Relaxed surfaces of Ca2PdAu (Fm-3m)

Miller indices refer to the conventional cell with roughly a = 7.2 Å. A slab's termination, or an adsorbate's site, needn't be the most stable one. Unless it was free, the lattice is the bulk crystal's, which may come from another functional.

A (110) slab (4 Au, 8 Ca and 4 Pd atoms), relaxed in RPBE:
16
Lattice="5.1679 0 0 0 7.3085 0 0 0 22.7718" pbc="T T F"
Ca 2.584 1.813 7.479
Ca 2.584 5.496 7.479
Au 0 3.654 7.708
Pd 0 0 7.821
Pd 2.584 3.654 9.89
Au 2.584 0 9.964
Ca 0 1.824 10.156
Ca 0 5.484 10.156
Ca 2.584 1.83 12.616
Ca 2.584 5.478 12.616
Au 0 3.654 12.808
Pd 0 0 12.881
Pd 2.584 3.654 14.95
Au 2.584 0 15.064
Ca 0 1.842 15.293
Ca 0 5.467 15.293

A (110) slab with H added as an adsorbate (8 Au, 16 Ca, 1 H and 8 Pd atoms), relaxed in RPBE with the first 16 atoms held:
33
Lattice="5.1679 7.3085 0 -5.1679 7.3085 0 0 0 22.7718" pbc="T T F"
Ca -2.584 5.496 6.229
Ca 2.584 5.496 6.229
Ca -2.584 9.121 6.229
Ca 2.584 9.121 6.229
Au 0 3.654 6.458
Au 0 10.963 6.458
Pd 0 0 6.571
Pd 0 7.308 6.571
Pd -2.584 3.654 8.64
Pd 2.584 3.654 8.64
Au -2.584 7.308 8.714
Au 2.584 7.308 8.714
Ca 0 1.824 8.906
Ca 0 5.484 8.906
Ca 0 9.133 8.906
Ca 0 12.793 8.906
Ca -2.629 5.461 11.345
Ca 2.539 9.156 11.345
Ca 2.574 5.488 11.367
Ca -2.593 9.129 11.367
Au -0.051 3.654 11.504
Pd -0.026 0.036 11.628
Pd -0.026 7.273 11.628
Au -0.104 10.963 11.645
Pd 2.565 10.963 13.673
Au -2.57 7.261 13.793
Au 2.598 7.356 13.793
Pd -2.491 10.963 13.757
Ca 0.027 1.889 14.055
Ca 0.027 5.42 14.055
Ca 0.007 9.131 14.065
Ca 0.007 12.794 14.065
H 1.348 3.654 14.929

A (110) slab with H added as an adsorbate (8 Au, 16 Ca, 1 H and 8 Pd atoms), relaxed in RPBE with the first 16 atoms held:
33
Lattice="5.1679 7.3085 0 -5.1679 7.3085 0 0 0 22.7718" pbc="T T F"
Ca -2.584 5.496 6.229
Ca 2.584 5.496 6.229
Ca -2.584 9.121 6.229
Ca 2.584 9.121 6.229
Au 0 3.654 6.458
Au 0 10.963 6.458
Pd 0 0 6.571
Pd 0 7.308 6.571
Pd -2.584 3.654 8.64
Pd 2.584 3.654 8.64
Au -2.584 7.308 8.714
Au 2.584 7.308 8.714
Ca 0 1.824 8.906
Ca 0 5.484 8.906
Ca 0 9.133 8.906
Ca 0 12.793 8.906
Ca -2.588 5.472 11.354
Ca 2.588 5.472 11.354
Ca -2.588 9.145 11.354
Ca 2.588 9.145 11.354
Pd 0 0 11.564
Au 0 3.725 11.591
Pd 0 7.308 11.576
Au 0 10.892 11.591
Pd -2.584 3.654 13.682
Pd 2.584 3.654 13.682
Au -2.72 7.308 13.734
Au 2.72 7.308 13.734
Ca 0 1.882 14.035
Ca 0 12.735 14.035
Ca 0 5.592 14.209
Ca 0 9.025 14.209
H 0 7.308 15.557

A (110) slab with H added as an adsorbate (8 Au, 16 Ca, 1 H and 8 Pd atoms), relaxed in RPBE with the first 16 atoms held:
33
Lattice="5.1679 7.3085 0 -5.1679 7.3085 0 0 0 22.7718" pbc="T T F"
Ca -2.584 5.496 6.229
Ca 2.584 5.496 6.229
Ca -2.584 9.121 6.229
Ca 2.584 9.121 6.229
Au 0 3.654 6.458
Au 0 10.963 6.458
Pd 0 0 6.571
Pd 0 7.308 6.571
Pd -2.584 3.654 8.64
Pd 2.584 3.654 8.64
Au -2.584 7.308 8.714
Au 2.584 7.308 8.714
Ca 0 1.824 8.906
Ca 0 5.484 8.906
Ca 0 9.133 8.906
Ca 0 12.793 8.906
Ca 2.584 5.558 11.329
Ca -2.584 9.059 11.329
Ca -2.584 5.414 11.376
Ca 2.584 9.203 11.376
Au 0.099 3.654 11.584
Au -0.099 10.963 11.584
Pd 0 0 11.664
Pd 0 7.308 11.664
Pd 2.584 3.654 13.706
Pd -2.584 3.654 13.758
Au -2.584 7.16 13.801
Au 2.584 7.457 13.801
Ca 0.11 1.849 14.077
Ca 0.11 5.459 14.077
Ca -0.11 9.158 14.077
Ca -0.11 12.768 14.077
H 2.584 3.654 15.362

A (110) slab with CO added as an adsorbate (8 Au, 1 C, 16 Ca, 1 O and 8 Pd atoms), relaxed in RPBE with the first 16 atoms held:
34
Lattice="5.1679 7.3085 0 -5.1679 7.3085 0 0 0 22.7718" pbc="T T F"
Ca -2.584 5.496 6.229
Ca 2.584 5.496 6.229
Ca -2.584 9.121 6.229
Ca 2.584 9.121 6.229
Au 0 3.654 6.458
Au 0 10.963 6.458
Pd 0 0 6.571
Pd 0 7.308 6.571
Pd -2.584 3.654 8.64
Pd 2.584 3.654 8.64
Au -2.584 7.308 8.714
Au 2.584 7.308 8.714
Ca 0 1.824 8.906
Ca 0 5.484 8.906
Ca 0 9.133 8.906
Ca 0 12.793 8.906
Ca -2.604 5.493 11.342
Ca 2.562 9.121 11.343
Ca 2.578 5.471 11.367
Ca -2.591 9.146 11.37
Au -0.045 3.653 11.532
Pd -0.018 0.024 11.633
Pd -0.019 7.284 11.634
Au -0.021 10.961 11.593
Pd 2.54 10.962 13.632
Au -2.576 7.345 13.781
Au 2.592 7.263 13.782
Pd -2.531 10.968 14
Ca -0.058 1.875 14.067
Ca -0.06 5.432 14.064
Ca 0.058 9.128 14.073
Ca 0.057 12.792 14.071
C 1.441 3.647 15.628
O 1.699 3.644 16.788

A (110) slab with CO added as an adsorbate (8 Au, 1 C, 16 Ca, 1 O and 8 Pd atoms), relaxed in RPBE with the first 16 atoms held:
34
Lattice="5.1679 7.3085 0 -5.1679 7.3085 0 0 0 22.7718" pbc="T T F"
Ca -2.584 5.496 6.229
Ca 2.584 5.496 6.229
Ca -2.584 9.121 6.229
Ca 2.584 9.121 6.229
Au 0 3.654 6.458
Au 0 10.963 6.458
Pd 0 0 6.571
Pd 0 7.308 6.571
Pd -2.584 3.654 8.64
Pd 2.584 3.654 8.64
Au -2.584 7.308 8.714
Au 2.584 7.308 8.714
Ca 0 1.824 8.906
Ca 0 5.484 8.906
Ca 0 9.133 8.906
Ca 0 12.793 8.906
Ca 2.584 5.466 11.348
Ca -2.584 9.154 11.349
Ca -2.584 5.466 11.367
Ca 2.584 9.155 11.366
Au -0.019 3.656 11.603
Au 0.019 10.965 11.603
Pd 0.002 7.307 11.65
Pd 5.166 7.307 11.65
Pd 2.584 3.663 13.682
Au -2.584 7.315 13.772
Au 2.584 7.309 13.771
Ca 0.025 1.839 14.065
Pd -2.584 3.658 14.072
Ca 0.027 5.476 14.066
Ca -0.025 9.148 14.065
Ca -0.027 12.784 14.066
C -2.584 3.675 15.989
O -2.584 3.688 17.16
